Relaxed structures: Pnma LaInO3(001) on F-43m InP(110)

1 cell of LaInO3(001) on 2 of InP(110), with [100] along [001]; the film is strained by +1.2% and −0.9% in the plane and −0.1% along its normal. The learned potential PET-MAD placed the film on the substrate, for up to three pairs of terminations. DFT then relaxed up to 6 Å on each side of the interface, with the rest of the substrate held and the rest of the film rigid, and the same atoms of each slab alone.

The strained slab of Pnma LaInO3(001) alone (14 In, 14 La and 42 O atoms), relaxed in r2SCAN+rVV10:
70
Lattice="0 5.886 0 -8.3241 0 0 0 0 32" pbc="T T F"
O -6.641 1.599 6.58
O -2.106 1.601 6.582
O -4.374 5.726 7.028
La -0.209 2.644 7.346
La -4.371 2.255 7.351
In -6.439 5.607 7.494
In -2.309 5.606 7.495
O -0.212 5.127 7.745
O -5.981 3.743 8.495
O -2.769 3.745 8.499
O -6.096 0.695 9.344
O -2.656 0.697 9.342
O -0.212 2.28 9.633
La -4.375 5.186 10.178
In -6.452 2.57 10.273
In -2.295 2.569 10.276
La -0.213 5.807 10.392
O -4.374 2.817 10.893
O -6.982 4.311 11.416
O -1.763 4.308 11.419
O -6.957 1.393 12.024
O -1.786 1.384 12.02
O -4.378 5.754 12.496
La -0.204 2.875 13.052
In -6.454 5.501 13.142
In -2.292 5.499 13.142
La -4.38 2.24 13.236
O -0.205 5.246 13.789
O -5.955 3.721 14.261
O -2.798 3.731 14.268
O -5.951 0.779 14.88
O -2.796 0.787 14.877
O -0.206 2.306 15.354
La -4.378 5.181 15.908
In -6.455 2.557 16.001
In -2.293 2.555 16.002
La -0.204 5.818 16.09
O -4.379 2.809 16.647
O -6.953 4.338 17.117
O -1.788 4.327 17.122
O -6.957 1.393 17.74
O -1.786 1.384 17.736
O -4.378 5.754 18.212
La -0.204 2.875 18.768
In -6.454 5.501 18.858
In -2.292 5.499 18.858
La -4.38 2.24 18.951
O -0.205 5.246 19.504
O -5.955 3.721 19.977
O -2.798 3.731 19.983
O -5.911 0.807 20.573
O -2.835 0.808 20.573
O -0.213 2.285 21.085
La -4.371 5.176 21.603
In -6.465 2.536 21.725
In -2.283 2.538 21.722
La -0.213 5.819 21.851
O -4.374 2.838 22.37
O -6.819 4.408 22.653
O -1.931 4.408 22.658
O -6.928 1.374 23.5
O -1.829 1.378 23.505
O -4.376 5.861 24.236
In -6.465 5.401 24.507
In -2.282 5.403 24.51
La -4.367 2.478 24.643
La -0.211 2.884 24.669
O -0.212 5.286 24.926
O -6.268 3.524 25.422
O -2.475 3.528 25.428
